Relaxed structures from a DFT study of cleavage through a sheet of interstitial F in the (111) plane of Si (Fd-3m); 1.95 F per nm² or 1 per 4 primitive cells of the plane, neutral cell, cut between atomic planes 2.36 Å apart

They can include metastable forms, forms that only their symmetry keeps from distorting, and reference structures, such as a clean host or a free molecule. Many lattices were held, and may come from another functional. Learned potentials proposed many of the starting structures, and made any amorphous part.

A slab (1 F and 48 Si atoms), relaxed in r2SCAN with the first 16 atoms held:
49
Lattice="7.6933 0 0 3.8467 6.6626 0 0 0 29" pbc="T T F"
Si 3.844 0 12.532
Si 7.691 0 12.532
Si 5.768 3.331 12.532
Si 9.614 3.331 12.532
Si 1.921 1.11 13.317
Si 5.768 1.11 13.317
Si 3.844 4.442 13.317
Si 7.691 4.442 13.317
Si 1.921 1.11 15.672
Si 5.768 1.11 15.672
Si 3.844 4.442 15.672
Si 7.691 4.442 15.672
Si 3.844 2.221 16.458
Si 7.691 2.221 16.458
Si 5.768 5.552 16.458
Si 9.614 5.552 16.458
Si 3.844 1.143 5.854
Si 7.691 1.143 5.854
Si 1.921 0.019 6.338
Si 5.768 0.019 6.338
Si 5.768 4.504 7.12
Si 9.614 4.504 7.12
Si 3.844 3.115 7.169
Si 7.691 3.114 7.169
Si 5.768 5.481 9.337
Si 9.614 5.481 9.337
Si 3.844 2.283 9.402
Si 7.691 2.283 9.403
Si 3.844 6.652 10.078
Si 7.691 6.652 10.078
Si 1.921 3.317 10.25
Si 5.768 3.317 10.25
Si 3.844 2.247 18.823
Si 7.691 2.239 18.818
Si 5.784 5.568 18.809
Si 9.598 5.568 18.809
Si 3.844 0.037 19.624
Si 7.691 0.007 19.559
Si 5.77 3.35 19.599
Si 9.612 3.35 19.599
Si 5.864 3.408 21.963
Si 9.518 3.408 21.963
Si 7.691 6.486 22.039
Si 3.844 6.614 21.951
Si 1.957 1.118 22.26
Si 5.732 1.118 22.26
Si 3.844 4.373 22.687
Si 7.691 4.386 23.13
F 3.844 4.4 24.301

A slab (1 F and 48 Si atoms), relaxed in r2SCAN with the first 16 atoms held:
49
Lattice="7.6933 0 0 3.8467 6.6626 0 0 0 29" pbc="T T F"
Si 0 0 12.532
Si 3.847 0 12.532
Si 1.923 3.331 12.532
Si 5.77 3.331 12.532
Si 1.923 1.11 13.317
Si 5.77 1.11 13.317
Si 3.847 4.442 13.317
Si 7.693 4.442 13.317
Si 1.923 1.11 15.672
Si 5.77 1.11 15.672
Si 3.847 4.442 15.672
Si 7.693 4.442 15.672
Si 3.847 2.221 16.458
Si 7.693 2.221 16.458
Si 5.77 5.552 16.458
Si 9.617 5.552 16.458
Si 3.848 1.141 5.857
Si 7.693 1.141 5.851
Si 1.923 0.014 6.338
Si 5.771 0.013 6.334
Si 5.77 4.5 7.119
Si 9.616 4.501 7.119
Si 3.846 3.114 7.169
Si 7.694 3.112 7.168
Si 5.771 5.481 9.336
Si 9.616 5.482 9.335
Si 3.847 2.284 9.403
Si 7.694 2.281 9.403
Si 3.847 6.65 10.077
Si 7.693 6.653 10.078
Si 1.923 3.317 10.25
Si 5.771 3.317 10.25
Si 7.693 2.28 18.819
Si 5.717 5.545 18.778
Si 9.671 5.546 18.778
Si 3.846 2.085 18.89
Si 7.694 0.07 19.611
Si 1.978 3.341 19.571
Si 5.715 3.34 19.571
Si 7.694 6.436 19.664
Si 7.694 5.292 21.834
Si 5.804 3.847 21.873
Si 9.58 3.842 21.872
Si 7.694 0.432 21.975
Si 3.841 0.796 22.643
Si 3.844 4.875 22.682
Si 5.919 1.72 22.842
Si 1.765 1.723 22.864
F 3.842 4.7 24.288

A slab (1 F and 48 Si atoms), relaxed in r2SCAN with the first 16 atoms held:
49
Lattice="7.6933 0 0 3.8467 6.6626 0 0 0 29" pbc="T T F"
Si 0 0 12.532
Si 3.847 0 12.532
Si 1.923 3.331 12.532
Si 5.77 3.331 12.532
Si 1.923 1.11 13.317
Si 5.77 1.11 13.317
Si 3.847 4.442 13.317
Si 7.693 4.442 13.317
Si 1.923 1.11 15.672
Si 5.77 1.11 15.672
Si 3.847 4.442 15.672
Si 7.693 4.442 15.672
Si 3.847 2.221 16.458
Si 7.693 2.221 16.458
Si 5.77 5.552 16.458
Si 9.617 5.552 16.458
Si 3.844 1.143 5.851
Si 7.69 1.142 5.852
Si 1.921 0.017 6.337
Si 5.767 0.017 6.337
Si 5.767 4.502 7.117
Si 9.614 4.502 7.117
Si 3.844 3.113 7.168
Si 7.691 3.114 7.168
Si 5.768 5.482 9.335
Si 9.615 5.482 9.335
Si 3.845 2.284 9.403
Si 7.692 2.285 9.403
Si 3.845 6.653 10.076
Si 7.692 6.653 10.076
Si 1.922 3.319 10.25
Si 5.768 3.319 10.25
Si 5.778 5.562 18.742
Si 9.613 5.561 18.742
Si 3.849 2.213 18.903
Si 7.696 2.205 18.911
Si 5.773 3.39 19.609
Si 9.62 3.39 19.609
Si 3.849 6.569 19.623
Si 7.696 6.589 19.622
Si 5.787 4.228 21.836
Si 9.611 4.226 21.837
Si 3.851 5.587 21.842
Si 7.7 5.658 21.834
Si 7.703 1.098 22.672
Si 1.93 2.216 23.033
Si 5.781 2.216 23.024
Si 3.856 0.893 23.256
F 3.865 0.334 24.773

A slab (1 F and 48 Si atoms, net moment 1 μB), relaxed in r2SCAN with the first 16 atoms held:
49
Lattice="7.6933 0 0 3.8467 6.6626 0 0 0 29" pbc="T T F"
Si 0 0 12.532
Si 3.847 0 12.532
Si 1.923 3.331 12.532
Si 5.77 3.331 12.532
Si 1.923 1.11 13.317
Si 5.77 1.11 13.317
Si 3.847 4.442 13.317
Si 7.693 4.442 13.317
Si 1.923 1.11 15.672
Si 5.77 1.11 15.672
Si 3.847 4.442 15.672
Si 7.693 4.442 15.672
Si 3.847 2.221 16.458
Si 7.693 2.221 16.458
Si 5.77 5.552 16.458
Si 9.617 5.552 16.458
Si 3.847 1.144 5.854
Si 7.693 1.145 5.851
Si 1.923 0.02 6.338
Si 5.77 0.02 6.338
Si 5.77 4.506 7.119
Si 9.616 4.505 7.12
Si 3.847 3.116 7.169
Si 7.693 3.115 7.169
Si 5.77 5.483 9.337
Si 9.616 5.482 9.337
Si 3.847 2.284 9.403
Si 7.693 2.284 9.403
Si 3.846 6.653 10.077
Si 7.693 6.654 10.077
Si 1.923 3.318 10.25
Si 5.77 3.319 10.25
Si 3.857 2.213 18.809
Si 7.692 2.221 18.817
Si 5.764 5.548 18.823
Si 9.613 5.567 18.811
Si 7.692 0.002 19.599
Si 1.935 3.338 19.557
Si 5.77 3.329 19.6
Si 7.681 6.659 19.611
Si 1.969 3.357 21.94
Si 7.595 0.044 21.967
Si 3.999 0.08 22.022
Si 5.764 3.219 21.965
Si 1.942 1.08 22.326
Si 7.679 4.463 22.363
Si 3.907 4.471 22.684
Si 5.818 1.136 23.092
F 3.885 4.46 24.298

A slab (1 F and 48 Si atoms, net moment 1 μB), relaxed in r2SCAN with the first 16 atoms held:
49
Lattice="7.6933 0 0 3.8467 6.6626 0 0 0 29" pbc="T T F"
Si 0 0 12.532
Si 3.847 0 12.532
Si 1.923 3.331 12.532
Si 5.77 3.331 12.532
Si 1.923 1.11 13.317
Si 5.77 1.11 13.317
Si 3.847 4.442 13.317
Si 7.693 4.442 13.317
Si 1.923 1.11 15.672
Si 5.77 1.11 15.672
Si 3.847 4.442 15.672
Si 7.693 4.442 15.672
Si 3.847 2.221 16.458
Si 7.693 2.221 16.458
Si 5.77 5.552 16.458
Si 9.617 5.552 16.458
Si 3.847 1.143 5.856
Si 7.694 1.143 5.851
Si 1.924 0.017 6.338
Si 5.771 0.017 6.339
Si 5.771 4.503 7.118
Si 9.617 4.503 7.118
Si 3.847 3.115 7.17
Si 7.694 3.113 7.169
Si 5.771 5.484 9.335
Si 9.616 5.484 9.335
Si 3.847 2.286 9.404
Si 7.694 2.284 9.403
Si 3.847 6.652 10.077
Si 7.694 6.655 10.077
Si 1.923 3.32 10.25
Si 5.772 3.32 10.25
Si 7.692 2.285 18.818
Si 5.711 5.545 18.782
Si 9.674 5.545 18.782
Si 3.846 2.071 18.88
Si 7.693 0.08 19.622
Si 1.986 3.334 19.559
Si 5.706 3.335 19.56
Si 7.693 6.422 19.676
Si 7.692 5.217 21.832
Si 5.793 3.803 21.863
Si 9.591 3.802 21.861
Si 7.692 0.403 21.996
Si 3.847 0.739 22.544
Si 3.844 4.839 22.678
Si 1.798 1.675 22.829
Si 5.895 1.676 22.832
F 3.839 4.659 24.282

A slab (1 F and 48 Si atoms, net moment 1 μB), relaxed in r2SCAN with the first 16 atoms held:
49
Lattice="7.6933 0 0 3.8467 6.6626 0 0 0 29" pbc="T T F"
Si 0 0 12.532
Si 3.847 0 12.532
Si 1.923 3.331 12.532
Si 5.77 3.331 12.532
Si 1.923 1.11 13.317
Si 5.77 1.11 13.317
Si 3.847 4.442 13.317
Si 7.693 4.442 13.317
Si 1.923 1.11 15.672
Si 5.77 1.11 15.672
Si 3.847 4.442 15.672
Si 7.693 4.442 15.672
Si 3.847 2.221 16.458
Si 7.693 2.221 16.458
Si 5.77 5.552 16.458
Si 9.617 5.552 16.458
Si 3.847 1.142 5.852
Si 7.694 1.142 5.852
Si 1.924 0.016 6.338
Si 5.77 0.016 6.338
Si 5.77 4.502 7.118
Si 9.617 4.502 7.118
Si 3.847 3.113 7.168
Si 7.694 3.113 7.168
Si 5.77 5.482 9.335
Si 9.617 5.482 9.335
Si 3.847 2.285 9.403
Si 7.694 2.285 9.403
Si 3.847 6.653 10.076
Si 7.694 6.653 10.077
Si 1.924 3.319 10.25
Si 5.77 3.319 10.25
Si 5.774 5.561 18.742
Si 9.612 5.561 18.742
Si 3.846 2.216 18.903
Si 7.693 2.206 18.913
Si 5.769 3.392 19.615
Si 9.616 3.392 19.614
Si 3.846 6.571 19.623
Si 7.693 6.591 19.618
Si 5.775 4.23 21.843
Si 9.609 4.231 21.842
Si 3.846 5.608 21.844
Si 7.692 5.659 21.833
Si 7.691 1.083 22.788
Si 1.916 2.222 23.052
Si 5.774 2.221 23.054
Si 3.844 0.889 23.261
F 3.841 0.345 24.783

A slab (1 F and 48 Si atoms, net moment 1 μB), relaxed in r2SCAN with the first 16 atoms held:
49
Lattice="7.6933 0 0 3.8467 6.6626 0 0 0 29" pbc="T T F"
Si 3.844 0 12.532
Si 7.691 0 12.532
Si 5.768 3.331 12.532
Si 9.614 3.331 12.532
Si 1.921 1.11 13.317
Si 5.768 1.11 13.317
Si 3.844 4.442 13.317
Si 7.691 4.442 13.317
Si 1.921 1.11 15.672
Si 5.768 1.11 15.672
Si 3.844 4.442 15.672
Si 7.691 4.442 15.672
Si 3.844 2.221 16.458
Si 7.691 2.221 16.458
Si 5.768 5.552 16.458
Si 9.614 5.552 16.458
Si 3.844 1.144 5.851
Si 7.691 1.143 5.855
Si 1.921 0.018 6.338
Si 5.767 0.019 6.338
Si 5.767 4.504 7.119
Si 9.614 4.505 7.119
Si 3.844 3.115 7.169
Si 7.691 3.115 7.169
Si 5.767 5.483 9.336
Si 9.614 5.483 9.336
Si 3.844 2.284 9.403
Si 7.691 2.285 9.404
Si 3.844 6.654 10.077
Si 7.691 6.654 10.077
Si 1.921 3.319 10.249
Si 5.767 3.319 10.25
Si 3.836 2.231 18.821
Si 7.69 2.223 18.816
Si 9.61 5.545 18.805
Si 5.79 5.553 18.817
Si 3.866 0.016 19.613
Si 5.764 3.329 19.595
Si 9.606 3.335 19.609
Si 3.845 6.651 19.555
Si 3.827 6.627 21.935
Si 5.821 3.409 21.974
Si 9.491 3.389 21.967
Si 7.624 6.507 22.025
Si 5.687 1.113 22.229
Si 1.902 1.131 22.506
Si 3.796 4.391 22.683
Si 7.665 4.399 23.087
F 3.816 4.422 24.298

A periodic cell of the crystal with a sheet of the guest (1 F and 48 Si atoms), relaxed in r2SCAN with its height free:
49
Lattice="7.6933 0 0 3.8467 6.6626 0 0 0 18.911" pbc="T T T"
Si 1.539 0.811 1.002
Si 3.708 4.375 1.119
Si 6.004 1.128 1.162
Si 7.668 4.487 1.155
F 3.185 1.161 1.544
Si 7.827 2.312 2.011
Si 5.642 5.366 1.968
Si 9.594 5.597 1.973
Si 4.303 2.404 2.123
Si 5.77 5.563 4.321
Si 9.632 5.575 4.328
Si 7.744 2.238 4.359
Si 3.927 2.269 4.419
Si 0.016 0.015 5.125
Si 3.859 0.016 5.101
Si 1.967 3.362 5.132
Si 5.847 3.372 5.176
Si 0.012 0.013 7.483
Si 3.852 0.011 7.466
Si 1.951 3.35 7.491
Si 5.805 3.351 7.52
Si 1.935 1.124 8.264
Si 5.776 1.117 8.264
Si 3.87 4.458 8.281
Si 7.723 4.463 8.279
Si 1.921 1.116 10.624
Si 5.762 1.111 10.623
Si 3.847 4.449 10.637
Si 7.694 4.448 10.628
Si 3.842 2.225 11.415
Si 7.685 2.223 11.402
Si 5.772 5.558 11.416
Si 9.608 5.553 11.409
Si 3.827 2.217 13.775
Si 7.665 2.208 13.758
Si 5.759 5.549 13.775
Si 9.58 5.536 13.758
Si 9.585 3.317 14.548
Si 11.502 6.641 14.516
Si 3.832 0.001 14.573
Si 5.751 3.326 14.556
Si 5.747 3.325 16.915
Si 9.566 3.308 16.907
Si 11.46 6.613 16.859
Si 7.67 6.661 16.939
Si 1.833 1.063 17.615
Si 5.759 1.116 17.719
Si 3.804 4.405 17.681
Si 7.664 4.441 17.711

A periodic cell of the crystal with a sheet of the guest (1 F and 48 Si atoms), relaxed in r2SCAN with its height free:
49
Lattice="7.6933 0 0 3.8467 6.6626 0 0 0 18.9405" pbc="T T T"
F 3.838 6.401 0.459
Si 3.838 4.714 1.094
Si 1.969 1.147 1.205
Si 5.707 1.147 1.205
Si 7.685 4.411 1.2
Si 7.685 2.201 1.987
Si 3.838 2.359 1.962
Si 5.843 5.556 2.046
Si 9.527 5.556 2.046
Si 7.685 2.23 4.347
Si 3.838 2.261 4.322
Si 5.787 5.561 4.385
Si 9.583 5.561 4.385
Si 7.685 0.004 5.137
Si 3.838 0.044 5.165
Si 5.765 3.334 5.156
Si 9.605 3.334 5.156
Si 3.838 0.019 7.514
Si 7.685 0.002 7.5
Si 5.763 3.333 7.51
Si 9.606 3.333 7.51
Si 1.911 1.115 8.301
Si 5.766 1.115 8.301
Si 3.838 4.444 8.295
Si 7.685 4.453 8.286
Si 7.685 4.439 10.642
Si 1.914 1.102 10.655
Si 5.762 1.102 10.655
Si 3.838 4.434 10.654
Si 3.838 2.213 11.445
Si 7.685 2.219 11.425
Si 5.764 5.544 11.44
Si 9.606 5.544 11.44
Si 3.838 2.201 13.806
Si 7.685 2.203 13.773
Si 5.761 5.535 13.797
Si 9.608 5.535 13.797
Si 5.772 3.311 14.578
Si 9.598 3.311 14.578
Si 7.685 6.642 14.596
Si 11.532 6.655 14.573
Si 1.899 3.275 16.934
Si 5.778 3.275 16.934
Si 3.838 6.608 16.929
Si 7.685 6.639 16.959
Si 3.838 4.35 17.67
Si 1.913 1.076 17.753
Si 5.764 1.076 17.753
Si 7.685 4.416 17.76

A periodic cell of the crystal with a sheet of the guest (1 F and 48 Si atoms), relaxed in r2SCAN with its height free:
49
Lattice="7.6933 0 0 3.8467 6.6626 0 0 0 19.0377" pbc="T T T"
Si 5.775 1.096 1.189
Si 3.844 4.442 1.191
Si 7.707 4.443 1.19
Si 1.931 1.105 1.767
Si 9.622 5.548 2.008
Si 3.923 2.257 2.089
Si 7.63 2.256 2.084
Si 5.776 5.465 2.091
Si 3.878 2.23 4.443
Si 7.677 2.229 4.439
Si 5.777 5.518 4.444
Si 9.623 5.547 4.381
Si 1.93 3.331 5.179
Si 3.849 6.655 5.18
Si 7.704 6.655 5.181
Si 5.778 3.325 5.267
Si 1.93 3.329 7.544
Si 3.851 6.657 7.544
Si 7.702 6.657 7.545
Si 5.778 3.326 7.596
Si 1.93 1.106 8.331
Si 5.777 1.102 8.34
Si 3.851 4.438 8.338
Si 7.703 4.438 8.339
Si 1.93 1.106 10.698
Si 5.777 1.108 10.692
Si 3.857 4.435 10.689
Si 7.697 4.435 10.691
Si 9.624 5.546 11.434
Si 3.855 2.217 11.485
Si 7.698 2.217 11.486
Si 5.777 5.545 11.485
Si 3.858 2.218 13.849
Si 5.777 5.542 13.849
Si 9.625 5.546 13.763
Si 7.696 2.218 13.85
Si 5.777 3.326 14.649
Si 9.624 3.353 14.59
Si 7.726 6.643 14.585
Si 11.523 6.644 14.589
Si 9.623 3.407 16.945
Si 7.771 6.617 16.937
Si 11.476 6.618 16.943
Si 5.776 3.327 17.022
Si 1.931 1.104 17.264
Si 5.775 1.115 17.839
Si 3.861 4.432 17.841
Si 7.691 4.433 17.839
F 1.947 1.088 19.034
